Relaxed structures from a DFT study of gaseous TaCl2Br3; name: tribromodichlorotantalum

They can include metastable forms and fragments. An ion may have rearranged or come apart. Learned potentials proposed many of the starting structures.

The neutral form of TaCl2Br3 (3 Br, 2 Cl and 1 Ta atoms, singlet), relaxed in ωB97X-D3(BJ):
6
pbc="F F F"
Ta -0.031 -0.015 -0.004
Cl -1.774 -0.015 -1.453
Cl -1.229 -1.382 1.42
Br 0.109 1.657 1.732
Br 1.693 -1.697 -0.171
Br 1.232 1.451 -1.524

The cation of TaCl2Br3 (3 Br, 2 Cl and 1 Ta atoms, charge +1, doublet), relaxed in ωB97X-D3(BJ):
6
pbc="F F F"
Ta -0.224 0.007 0.097
Cl -1.94 0.456 -1.237
Cl -1.095 -1.688 1.256
Br -0.038 1.715 1.684
Br 1.881 -1.37 -0.138
Br 1.416 0.88 -1.662

The anion of TaCl2Br3 (3 Br, 2 Cl and 1 Ta atoms, charge -1, doublet), relaxed in ωB97X-D3(BJ):
6
pbc="F F F"
Ta -0.064 -0.016 -0.026
Cl -1.815 -0.033 -1.536
Cl -1.3 -1.427 1.461
Br 0.129 1.68 1.77
Br 1.754 -1.697 -0.098
Br 1.297 1.493 -1.571
